Relaxed structures from a DFT study of a C dangling bond (backed by three Si, a C adatom over a second-layer C) near the interface of nitrided SiO2 on the polar faces of 4H-SiC

They can include metastable forms and reference structures, such as a clean host or a free molecule. Learned potentials proposed many of the starting structures, and made any amorphous part.

A reaction's end (C83H4N13O62Si122, charge +1), relaxed in r2SCAN:
284
Lattice="11.0972 0 0 -0.4268 11.089 0 -0.4669 -0.38 26.8402" pbc="T T T"
C 7.987 0.7 0.547
C 2.028 2.058 0.718
C 3.291 7.288 0.701
C 0.212 7.948 0.695
C 10.131 2.938 0.8
C 6.344 6.515 0.758
N 5.007 1.376 0.925
C 1.217 5.057 0.867
N 8.377 8.784 0.89
N 5.407 9.563 0.868
N 2.451 10.248 0.943
N 10.545 10.97 0.9
N 7.097 3.606 0.973
N 4.195 4.283 0.973
N 9.254 5.824 1.007
Si 9.731 1.133 1.313
Si 5.031 7.852 1.288
Si 1.997 8.55 1.338
Si 10.048 9.288 1.301
Si 7.105 10.005 1.258
Si 1.578 0.322 1.365
Si 6.682 1.901 1.356
Si 3.76 2.587 1.367
Si 0.765 3.331 1.431
Si 8.778 4.135 1.435
Si 5.844 4.775 1.438
Si 2.947 5.513 1.43
Si 8.052 7.075 1.409
Si 4.141 10.756 1.365
Si -0.156 6.249 1.473
C 9.685 1.132 3.217
C 6.711 1.854 3.246
C 4.996 7.771 3.203
C 1.995 8.495 3.234
C 10.127 9.237 3.214
C 7.131 10.027 3.188
C 1.58 0.376 3.254
C 3.714 2.589 3.262
C 0.747 3.332 3.296
C 8.833 4.086 3.302
C 5.857 4.826 3.304
C 2.884 5.562 3.297
C -0.118 6.285 3.322
C 7.982 7.055 3.282
C 4.144 10.731 3.253
Si 8.839 10.485 3.849
Si 6.278 0.138 3.881
Si 3.289 0.867 3.894
Si 0.301 1.602 3.888
Si 8.408 2.351 3.892
Si 5.428 3.087 3.901
Si 2.455 3.826 3.915
Si 10.549 4.559 3.926
Si 7.558 5.326 3.924
Si 4.585 6.061 3.908
Si 1.593 6.784 3.911
Si 9.692 7.537 3.909
Si 6.702 8.296 3.863
Si 3.712 9.004 3.867
Si 0.723 9.736 3.877
C 6.277 0.135 5.784
C 3.291 0.87 5.79
C 0.301 1.604 5.781
C 8.413 2.348 5.787
C 5.433 3.09 5.792
C 2.449 3.831 5.8
C 10.55 4.566 5.806
C 7.559 5.322 5.806
C 4.582 6.06 5.796
C 1.589 6.788 5.802
C 9.69 7.534 5.796
C 6.697 8.28 5.773
C 3.713 9.001 5.776
C 0.728 9.733 5.776
C 8.837 10.477 5.758
Si 1.582 0.367 6.398
Si 9.691 1.107 6.395
Si 6.708 1.856 6.416
Si 3.729 2.596 6.411
Si 0.737 3.331 6.409
Si 8.834 4.081 6.407
Si 5.853 4.821 6.421
Si 2.877 5.56 6.415
Si -0.127 6.301 6.411
Si 7.98 7.047 6.418
Si 4.996 7.781 6.417
Si 2.009 8.51 6.421
Si 10.118 9.255 6.411
Si 7.13 9.996 6.406
Si 4.143 10.726 6.412
C 1.585 0.362 8.283
C 9.69 1.101 8.278
C 6.707 1.859 8.31
C 3.733 2.599 8.293
C 0.737 3.333 8.293
C 8.828 4.085 8.284
C 5.849 4.819 8.313
C 2.879 5.559 8.297
C -0.132 6.306 8.291
C 7.982 7.043 8.315
C 4.994 7.775 8.313
C 2.007 8.509 8.324
C 10.12 9.258 8.31
C 7.128 9.992 8.306
C 4.141 10.724 8.313
Si -0.116 -0.108 8.935
Si 7.987 0.626 8.936
Si 4.998 1.363 8.939
Si 2.035 2.075 8.888
Si 10.094 2.835 8.868
Si 7.131 3.59 8.936
Si 4.146 4.323 8.945
Si 1.164 5.091 8.889
Si 9.268 5.802 8.931
Si 6.274 6.544 8.944
Si 0.293 8.02 8.95
Si 8.413 8.77 8.942
Si 5.422 9.493 8.946
Si 3.289 7.277 8.954
Si 2.431 10.233 8.953
C 10.086 2.832 10.723
C -0.11 -0.101 10.849
C 7.988 0.632 10.84
C 4.993 1.363 10.84
C 2.044 2.064 10.755
C 7.137 3.595 10.836
C 1.165 5.102 10.755
C 9.27 5.799 10.838
C 6.276 6.542 10.846
C 8.415 8.777 10.843
C 4.147 4.323 10.858
C 3.281 7.269 10.867
C 0.28 8.016 10.866
C 5.415 9.483 10.853
C 2.425 10.228 10.871
Si 0.732 3.33 11.155
Si 9.708 1.141 11.442
Si 6.699 1.871 11.447
Si 8.864 4.061 11.438
Si 7.991 7.045 11.442
Si 1.589 0.391 11.504
Si 3.705 2.596 11.463
Si 5.864 4.819 11.478
Si 2.847 5.536 11.481
Si -0.122 6.273 11.481
Si 4.988 7.75 11.492
Si 1.987 8.495 11.485
Si 10.118 9.277 11.482
Si 7.12 9.998 11.461
Si 4.141 10.725 11.466
C 0.735 3.321 12.883
C 9.725 1.168 13.348
C 6.681 1.885 13.325
C 8 7.054 13.317
C 3.687 2.607 13.381
C 8.899 4.049 13.366
C 5.899 4.83 13.402
C 2.829 5.498 13.425
C -0.128 6.248 13.445
C 4.971 7.721 13.422
C 1.971 8.486 13.381
C 10.112 9.306 13.407
C 7.11 10.008 13.356
C 4.137 10.712 13.364
C 1.59 0.41 13.511
Si 0.356 1.833 13.908
Si 8.405 2.357 13.935
Si 2.215 3.732 13.892
Si -0.377 4.377 13.897
Si 7.655 5.324 13.925
Si 3.692 8.983 13.931
Si 6.255 0.16 13.958
Si 3.332 0.884 14.017
Si 5.416 3.128 13.997
Si 1.573 6.729 14.042
Si 9.679 7.574 13.963
Si 6.7 8.263 13.98
Si 8.803 10.552 13.96
Si 4.551 5.966 14.054
Si 0.717 9.739 14.081
C 0.736 3.304 15.204
H 6.716 8.252 15.464
O 3.633 0.963 15.649
O 8.389 2.194 15.579
O 7.924 5.437 15.553
O 3.505 8.933 15.564
O 8.556 10.733 15.602
N 6.299 0.416 15.709
O 4.529 5.693 15.708
N 9.533 7.74 15.697
N 5.349 3.113 15.772
N 1.639 6.782 15.843
N 0.745 9.403 15.847
Si 7.925 0.756 16.205
Si 5.051 1.467 16.301
H 0.714 3.267 16.295
Si 2.153 8.435 16.289
Si 8.949 6.304 16.441
Si 4.983 4.506 16.736
O 10.327 5.404 16.739
Si -0.61 8.754 16.727
Si 0.567 6.266 17.058
O 6.079 5.169 17.746
O 7.929 0.871 17.786
O 8.199 6.761 17.767
O 0.041 7.624 17.762
O 2.597 8.365 17.827
O 4.891 1.545 17.922
O 3.844 3.972 17.857
O 9.793 9.655 17.868
Si 6.843 6.352 18.537
H 2 5.071 18.601
O 1.198 5.631 18.599
O 5.929 7.68 18.701
Si 3.982 2.599 18.766
O 0.247 0.672 18.851
O 2.484 2.024 18.973
Si 10.003 10.469 19.244
Si 7.619 0.385 19.285
Si 2.48 8.889 19.334
O 2.055 10.441 19.296
O 6.009 10.356 19.32
Si 1.702 0.754 19.564
O 8.983 -0.281 19.799
Si 5.532 8.855 19.75
O 7.415 5.819 19.946
O 3.935 8.806 20.003
O 7.422 1.737 20.143
O 10.131 6.215 20.079
Si 0.63 6.466 20.127
O 1.43 7.861 20.076
O 4.608 2.83 20.225
O -0.365 9.808 20.572
Si 8.776 5.521 20.761
O 8.927 3.902 20.862
O 6.228 8.462 21.144
O 1.442 0.852 21.169
Si 7.919 2.711 21.349
O 1.185 5.683 21.409
Si 5.129 2.623 21.747
Si 0.216 10.678 21.846
O 6.547 3.398 21.892
O 5.446 1.08 22.145
O 8.591 6.168 22.212
O 7.592 10.441 22.165
O 8.654 1.849 22.505
Si 6.604 9.219 22.51
O 10.526 0.064 22.767
O 3.984 3.121 22.753
O 1.264 9.9 22.803
Si 8.969 0.338 23.014
Si 1.301 5.79 23.04
O 5.301 9.815 23.244
O 2.35 6.936 23.45
O 7.341 8.173 23.449
Si 5.28 0.247 23.531
O 1.844 4.371 23.535
Si 7.735 6.622 23.498
O 6.41 5.707 23.658
O -0.101 6.127 23.74
O 3.715 0.244 23.847
Si 3.194 3.659 24.048
Si 2.045 10.367 24.161
O 8.624 0.011 24.575
O 4.604 7.32 24.674
O 6.143 0.872 24.769
O 4.209 4.684 24.774
Si 5.309 5.864 24.827
O 8.641 6.543 24.809
Si 3.012 7.537 24.797
O 2.6 9.074 24.927
O 1.507 0.136 25.119
O 2.648 2.537 25.071
Si 10.124 6.05 25.112
O -0.052 2.162 25.206
O 8.271 2.365 25.346
Si 7.6 0.865 25.521
O 9.978 4.466 25.455
Si 1.422 1.655 25.688
Si 9.734 2.908 25.826
O 2.542 6.71 26.117
O -0.282 7.144 26.123
O 6.138 5.87 26.205
H 0.793 4.683 26.617

A reaction's end (C83H4N13O62Si122, charge +1), relaxed in r2SCAN:
284
Lattice="11.0972 0 0 -0.4268 11.089 0 -0.4669 -0.38 26.8402" pbc="T T T"
C 7.993 0.701 0.544
C 2.034 2.058 0.713
C 3.294 7.287 0.692
C 0.217 7.947 0.684
C 10.137 2.939 0.796
C 6.349 6.514 0.753
N 5.013 1.378 0.925
C 1.223 5.057 0.865
N 8.382 8.786 0.888
N 5.413 9.566 0.867
N 2.457 10.25 0.942
N 10.551 10.97 0.899
N 7.103 3.607 0.973
N 4.201 4.284 0.974
N 9.258 5.823 1.008
Si 7.112 10.008 1.249
Si 9.736 1.135 1.304
Si 6.689 1.902 1.347
Si 5.035 7.852 1.274
Si 2.001 8.55 1.327
Si 10.054 9.288 1.291
Si 1.584 0.324 1.357
Si 3.764 2.588 1.358
Si 0.771 3.331 1.422
Si 8.785 4.135 1.427
Si 5.85 4.777 1.433
Si 2.952 5.514 1.423
Si 8.057 7.075 1.4
Si 4.146 10.758 1.357
Si -0.15 6.249 1.463
C 9.691 1.134 3.214
C 6.717 1.857 3.243
C 5.001 7.772 3.196
C 2 8.497 3.229
C 10.133 9.239 3.211
C 7.137 10.029 3.185
C 4.149 10.734 3.248
C 1.585 0.379 3.251
C 3.72 2.592 3.26
C 0.753 3.334 3.294
C 8.84 4.088 3.299
C 5.863 4.828 3.304
C 2.889 5.563 3.295
C -0.111 6.287 3.318
C 7.988 7.056 3.279
Si 8.845 10.488 3.841
Si 6.284 0.14 3.871
Si 3.294 0.87 3.886
Si 0.307 1.605 3.882
Si 8.415 2.353 3.885
Si 5.432 3.089 3.894
Si 2.46 3.829 3.91
Si 10.555 4.561 3.919
Si 7.565 5.327 3.917
Si 4.59 6.063 3.9
Si 1.599 6.786 3.903
Si 9.699 7.538 3.901
Si 6.707 8.297 3.852
Si 3.718 9.006 3.855
Si 0.73 9.74 3.868
C 6.283 0.138 5.777
C 3.297 0.874 5.787
C 0.308 1.609 5.781
C 8.419 2.352 5.785
C 5.436 3.093 5.79
C 2.454 3.835 5.801
C 10.557 4.569 5.806
C 7.566 5.323 5.804
C 4.585 6.063 5.794
C 1.595 6.792 5.799
C 9.698 7.537 5.794
C 6.703 8.282 5.766
C 3.719 9.004 5.769
C 0.735 9.74 5.774
C 8.844 10.483 5.755
Si 1.59 0.375 6.394
Si 9.697 1.114 6.39
Si 6.713 1.86 6.404
Si 3.732 2.6 6.407
Si 0.743 3.336 6.406
Si 8.843 4.082 6.404
Si 5.859 4.824 6.411
Si 2.88 5.564 6.411
Si -0.118 6.303 6.407
Si 7.987 7.051 6.408
Si 5.002 7.785 6.405
Si 2.016 8.515 6.409
Si 10.125 9.26 6.401
Si 7.136 9.999 6.394
Si 4.149 10.729 6.4
C 1.593 0.374 8.288
C 9.698 1.113 8.283
C 6.712 1.864 8.301
C 3.734 2.604 8.299
C 0.743 3.34 8.299
C 8.839 4.087 8.289
C 5.855 4.824 8.306
C 2.879 5.564 8.303
C -0.121 6.308 8.296
C 7.989 7.048 8.308
C 5 7.78 8.304
C 2.014 8.516 8.314
C 10.127 9.264 8.301
C 7.135 9.997 8.296
C 4.148 10.729 8.304
Si -0.109 -0.104 8.924
Si 7.991 0.631 8.921
Si 5.005 1.367 8.926
Si 2.033 2.09 8.9
Si 10.112 2.844 8.88
Si 7.136 3.594 8.923
Si 4.153 4.33 8.937
Si 1.168 5.087 8.902
Si 9.273 5.81 8.923
Si 6.279 6.55 8.932
Si 3.296 7.286 8.942
Si 0.301 8.028 8.937
Si 8.419 8.776 8.928
Si 5.428 9.498 8.934
Si 2.44 10.238 8.94
C -0.102 -0.094 10.838
C 7.99 0.636 10.824
C 5.002 1.366 10.827
C 2.037 2.087 10.79
C 10.111 2.846 10.756
C 7.141 3.6 10.823
C 1.167 5.092 10.792
C 9.276 5.809 10.833
C 6.281 6.55 10.835
C 8.421 8.785 10.829
C 5.421 9.489 10.842
C 4.155 4.333 10.853
C 3.288 7.281 10.854
C 0.289 8.028 10.852
C 2.435 10.232 10.859
Si 0.738 3.339 11.247
Si 9.705 1.137 11.416
Si 6.707 1.876 11.434
Si 3.727 2.601 11.444
Si 8.858 4.074 11.419
Si 7.992 7.057 11.43
Si 7.124 10.002 11.448
Si 1.601 0.385 11.484
Si 5.873 4.83 11.47
Si 2.863 5.558 11.469
Si -0.118 6.298 11.469
Si 4.995 7.759 11.486
Si 1.994 8.501 11.479
Si 10.122 9.284 11.468
Si 4.15 10.729 11.456
C 0.747 3.333 13.033
C 9.708 1.16 13.32
C 6.697 1.888 13.307
C 8.878 4.058 13.343
C 7.999 7.069 13.299
C 7.111 10.013 13.339
C 3.726 2.603 13.359
C 5.909 4.84 13.39
C 2.85 5.537 13.41
C -0.122 6.293 13.428
C 4.976 7.734 13.415
C 1.978 8.486 13.368
C 10.116 9.322 13.383
C 4.144 10.719 13.351
C 1.613 0.394 13.486
Si 2.376 3.791 13.836
Si 0.321 1.688 13.854
Si 8.405 2.36 13.935
Si 10.612 4.512 13.857
Si 7.649 5.352 13.925
Si 3.692 8.991 13.934
Si 6.262 0.165 13.952
Si 3.351 0.885 14.017
Si 5.456 3.134 13.999
Si 9.665 7.609 13.962
Si 6.701 8.273 13.976
Si 8.795 10.54 13.951
Si 4.578 5.985 14.062
Si 1.581 6.75 14.091
Si 0.724 9.722 14.078
C 0.729 3.333 14.718
O 7.968 5.453 15.533
H 6.715 8.264 15.457
O 3.647 0.984 15.635
O 8.405 2.191 15.569
O 3.492 8.96 15.555
O 8.562 10.743 15.582
N 6.309 0.417 15.691
O 4.556 5.681 15.695
N 9.5 7.786 15.669
N 5.39 3.111 15.752
N 0.739 9.425 15.82
N 1.659 6.801 15.859
Si 7.93 0.754 16.211
Si 5.07 1.472 16.307
Si 2.146 8.447 16.307
Si 9.011 6.315 16.429
O 10.401 5.44 16.619
Si 5.027 4.503 16.745
Si -0.621 8.775 16.71
Si 0.635 6.246 17.174
O 6.147 5.183 17.703
O 0.034 7.667 17.711
O 7.914 0.861 17.784
O 3.932 3.934 17.834
O 8.276 6.733 17.77
O 2.596 8.435 17.829
O 9.758 9.678 17.837
O 4.923 1.525 17.917
H 9.832 3.189 17.863
Si 6.912 6.34 18.536
H 10.012 3.046 18.568
O 1.168 5.646 18.599
O 6.016 7.682 18.684
O 0.334 0.61 18.806
Si 4.014 2.596 18.771
O 2.54 1.983 18.983
Si 10.036 10.462 19.227
Si 7.642 0.391 19.302
O 6.056 10.337 19.348
Si 2.498 8.844 19.379
O 2.13 10.417 19.416
Si 1.754 0.727 19.585
O 9.038 -0.216 19.798
Si 5.575 8.825 19.752
O 7.455 5.784 19.941
Si 0.699 6.362 20.03
O 3.984 8.736 19.987
O 7.432 1.746 20.15
O 10.159 6.204 20.115
O 1.451 7.822 20.087
O 4.655 2.826 20.223
O -0.358 9.791 20.561
Si 8.824 5.518 20.771
O 8.95 3.895 20.913
O 1.413 0.859 21.176
O 6.259 8.425 21.151
Si 7.935 2.709 21.369
O 1.211 5.639 21.389
Si 5.141 2.62 21.751
Si 0.219 10.658 21.835
O 6.562 3.383 21.927
O 5.443 1.072 22.147
O 8.583 6.172 22.217
O 7.6 10.42 22.157
O 8.666 1.824 22.514
Si 6.614 9.199 22.511
O 10.532 0.019 22.779
O 3.989 3.118 22.751
O 1.278 9.894 22.795
Si 8.979 0.312 23.009
Si 1.306 5.775 22.996
O 5.305 9.803 23.234
O 2.358 6.918 23.439
Si 5.284 0.233 23.525
Si 7.738 6.618 23.5
O 7.339 8.171 23.48
O 1.84 4.369 23.555
O 6.409 5.705 23.663
O -0.089 6.123 23.726
O 3.724 0.226 23.864
Si 3.195 3.658 24.041
Si 2.046 10.352 24.156
O 8.629 -0.004 24.575
O 4.6 7.313 24.697
O 6.147 0.859 24.768
O 4.213 4.674 24.782
Si 5.309 5.858 24.826
O 8.646 6.529 24.813
Si 3.002 7.52 24.787
O 2.585 9.055 24.932
O 1.513 0.125 25.123
O 2.66 2.528 25.071
Si 10.138 6.046 25.089
O -0.047 2.152 25.205
O 8.277 2.36 25.346
Si 7.606 0.859 25.507
O 9.993 4.464 25.459
Si 1.431 1.647 25.674
Si 9.742 2.906 25.814
O 2.534 6.697 26.117
O -0.276 7.14 26.116
O 6.144 5.858 26.206
H 0.8 4.682 26.614

A reaction's end (C83H4N13O62Si122, charge +1), relaxed in r2SCAN:
284
Lattice="11.0972 0 0 -0.4268 11.089 0 -0.4669 -0.38 26.8402" pbc="T T T"
C 7.986 0.702 0.55
C 2.027 2.058 0.717
C 3.291 7.287 0.695
C 0.212 7.947 0.686
C 10.13 2.939 0.797
C 6.344 6.516 0.757
N 5.006 1.378 0.925
C 1.217 5.058 0.866
N 8.376 8.786 0.888
N 5.407 9.566 0.867
N 2.451 10.25 0.942
N 10.545 10.971 0.899
N 7.096 3.608 0.971
N 4.194 4.284 0.973
N 9.252 5.824 1.005
Si 9.731 1.135 1.312
Si 5.03 7.853 1.284
Si 1.997 8.551 1.331
Si 10.048 9.288 1.295
Si 7.105 10.006 1.258
Si 1.578 0.323 1.364
Si 6.681 1.904 1.355
Si 3.759 2.588 1.365
Si 0.765 3.332 1.428
Si 8.778 4.137 1.432
Si 5.843 4.777 1.436
Si 2.946 5.514 1.428
Si 8.052 7.077 1.406
Si 4.14 10.758 1.364
Si -0.156 6.25 1.467
C 9.685 1.134 3.216
C 6.711 1.857 3.246
C 4.995 7.774 3.2
C 1.994 8.497 3.23
C 10.127 9.239 3.211
C 7.13 10.029 3.188
C 1.579 0.379 3.253
C 3.714 2.592 3.261
C 0.746 3.334 3.295
C 8.832 4.089 3.3
C 5.857 4.829 3.303
C 2.883 5.564 3.296
C -0.118 6.288 3.319
C 7.982 7.058 3.281
C 4.143 10.734 3.252
Si 8.839 10.487 3.846
Si 6.277 0.141 3.879
Si 3.288 0.87 3.892
Si 0.301 1.605 3.886
Si 8.408 2.354 3.89
Si 5.427 3.091 3.9
Si 2.454 3.829 3.913
Si 10.548 4.562 3.923
Si 7.558 5.329 3.921
Si 4.584 6.064 3.905
Si 1.593 6.787 3.908
Si 9.692 7.539 3.906
Si 6.701 8.298 3.86
Si 3.711 9.007 3.863
Si 0.723 9.739 3.873
C 6.276 0.139 5.783
C 3.29 0.875 5.789
C 0.3 1.608 5.78
C 8.413 2.352 5.786
C 5.432 3.095 5.791
C 2.448 3.835 5.799
C 10.549 4.57 5.804
C 7.558 5.326 5.804
C 4.581 6.065 5.795
C 1.588 6.792 5.8
C 9.689 7.539 5.794
C 6.696 8.284 5.772
C 3.711 9.005 5.774
C 0.728 9.738 5.774
C 8.837 10.482 5.756
Si 1.582 0.372 6.397
Si 9.69 1.111 6.393
Si 6.707 1.861 6.414
Si 3.728 2.602 6.409
Si 0.736 3.337 6.407
Si 8.834 4.086 6.405
Si 5.853 4.826 6.418
Si 2.876 5.565 6.413
Si -0.127 6.306 6.409
Si 7.98 7.052 6.415
Si 4.995 7.786 6.414
Si 2.008 8.515 6.419
Si 10.118 9.26 6.409
Si 7.129 10 6.404
Si 4.141 10.731 6.41
C 1.584 0.368 8.283
C 9.69 1.108 8.278
C 6.706 1.866 8.309
C 3.732 2.606 8.293
C 0.736 3.34 8.293
C 8.828 4.092 8.282
C 5.848 4.825 8.312
C 2.877 5.566 8.296
C -0.133 6.312 8.29
C 7.981 7.049 8.313
C 4.993 7.782 8.312
C 2.005 8.515 8.322
C 10.119 9.264 8.309
C 7.127 9.998 8.304
C 4.139 10.731 8.312
Si -0.117 -0.102 8.934
Si 7.986 0.633 8.933
Si 4.997 1.37 8.937
Si 2.034 2.082 8.887
Si 10.093 2.841 8.867
Si 7.131 3.596 8.933
Si 4.144 4.33 8.943
Si 1.163 5.098 8.889
Si 9.267 5.809 8.93
Si 6.273 6.551 8.94
Si 0.292 8.026 8.949
Si 8.412 8.777 8.939
Si 5.42 9.501 8.943
Si 3.288 7.284 8.952
Si 2.43 10.239 8.952
C 10.085 2.841 10.723
C -0.111 -0.092 10.848
C 7.987 0.64 10.839
C 4.992 1.371 10.84
C 2.043 2.072 10.755
C 7.137 3.603 10.835
C 1.164 5.111 10.757
C 9.27 5.807 10.838
C 6.275 6.552 10.842
C 8.414 8.785 10.841
C 4.146 4.332 10.859
C 3.279 7.277 10.866
C 0.279 8.023 10.865
C 5.413 9.493 10.851
C 2.423 10.234 10.872
Si 0.731 3.339 11.156
Si 9.708 1.15 11.441
Si 6.699 1.879 11.442
Si 8.865 4.07 11.438
Si 7.99 7.053 11.439
Si 1.588 0.398 11.503
Si 3.702 2.604 11.459
Si 5.864 4.829 11.47
Si 2.844 5.546 11.483
Si -0.122 6.282 11.486
Si 4.986 7.761 11.486
Si 1.983 8.501 11.489
Si 10.117 9.286 11.481
Si 7.119 10.006 11.458
Si 4.138 10.733 11.465
C 0.733 3.332 12.884
C 9.723 1.178 13.348
C 6.681 1.894 13.323
C 7.997 7.064 13.312
C 3.684 2.616 13.38
C 8.899 4.058 13.367
C 5.899 4.842 13.398
C 2.827 5.51 13.435
C -0.13 6.258 13.45
C 4.969 7.737 13.414
C 1.967 8.491 13.382
C 10.11 9.316 13.401
C 7.109 10.018 13.353
C 4.134 10.721 13.367
C 1.589 0.421 13.511
Si 0.356 1.843 13.909
Si 8.407 2.367 13.936
Si 2.211 3.743 13.894
Si -0.376 4.39 13.904
Si 7.661 5.337 13.926
Si 3.682 8.991 13.935
Si 6.254 0.167 13.952
Si 3.328 0.893 14.014
Si 5.413 3.138 13.968
Si 4.551 5.989 14.026
Si 9.676 7.586 13.965
Si 6.699 8.273 13.978
Si 8.804 10.561 13.957
Si 1.565 6.737 14.079
Si 0.716 9.746 14.082
C 0.735 3.311 15.207
H 6.705 8.262 15.461
O 8.381 2.205 15.582
O 7.919 5.447 15.558
O 3.493 8.94 15.564
O 8.553 10.745 15.598
N 6.3 0.429 15.707
O 3.636 0.991 15.653
O 4.574 5.737 15.704
N 9.507 7.763 15.687
N 5.353 3.13 15.767
N 0.739 9.417 15.838
N 1.637 6.783 15.87
Si 7.93 0.764 16.209
Si 5.061 1.474 16.286
H 0.707 3.282 16.297
Si 2.14 8.432 16.299
Si 8.971 6.313 16.439
Si 5.095 4.552 16.66
O 10.341 5.435 16.735
Si -0.619 8.763 16.715
Si 0.603 6.253 17.169
O 0.032 7.667 17.748
O 7.915 0.873 17.791
O 6.067 5.142 17.796
O 8.19 6.759 17.755
O 2.607 8.397 17.828
O 9.76 9.673 17.843
O 4.92 1.6 17.913
O 3.811 3.959 17.861
H 3.075 4.562 18.107
O 1.233 5.635 18.585
Si 6.869 6.351 18.564
O 5.927 7.657 18.713
O 0.248 0.649 18.848
Si 3.984 2.509 18.843
O 2.49 1.977 18.994
Si 9.993 10.449 19.236
Si 7.615 0.373 19.289
O 6.001 10.344 19.313
O 2.062 10.417 19.344
Si 2.464 8.847 19.358
Si 1.683 0.709 19.592
Si 5.523 8.841 19.755
O 8.552 10.802 19.802
O 7.446 5.795 19.951
Si 0.701 6.355 20.026
O 3.933 8.784 20.012
O 10.165 6.168 20.084
O 1.431 7.821 20.085
O 7.406 1.721 20.153
O 4.625 2.835 20.252
O -0.375 9.794 20.567
Si 8.825 5.498 20.758
O 8.938 3.871 20.858
O 6.23 8.453 21.142
O 1.414 0.839 21.189
Si 7.932 2.693 21.354
O 1.217 5.634 21.384
Si 5.147 2.616 21.791
O 6.564 3.384 21.913
Si 0.202 10.645 21.853
O 5.442 1.067 22.158
O 8.598 6.129 22.214
O 7.581 10.43 22.168
O 8.665 1.826 22.506
Si 6.605 9.2 22.513
O 10.516 0.017 22.786
O 3.989 3.121 22.767
O 1.263 9.881 22.805
Si 8.964 0.315 23.022
Si 1.305 5.777 23
O 5.303 9.796 23.253
O 2.355 6.923 23.435
O 7.35 8.151 23.439
Si 5.278 0.225 23.543
O 1.844 4.369 23.549
Si 7.745 6.599 23.491
O 6.412 5.694 23.66
O -0.091 6.12 23.722
O 3.712 0.223 23.851
Si 3.19 3.661 24.062
Si 2.039 10.348 24.164
O 8.614 -0.004 24.582
O 4.602 7.311 24.669
O 6.139 0.863 24.775
O 4.216 4.675 24.787
Si 5.312 5.86 24.828
O 8.65 6.531 24.804
Si 3.006 7.519 24.786
O 2.591 9.055 24.931
O 1.506 0.126 25.121
O 2.651 2.525 25.074
Si 10.139 6.045 25.094
O -0.053 2.15 25.204
O 8.272 2.359 25.342
Si 7.598 0.861 25.525
O 9.988 4.462 25.45
Si 1.421 1.646 25.686
Si 9.736 2.905 25.82
O 2.545 6.695 26.113
O -0.276 7.14 26.113
O 6.143 5.874 26.205
H 0.795 4.683 26.615
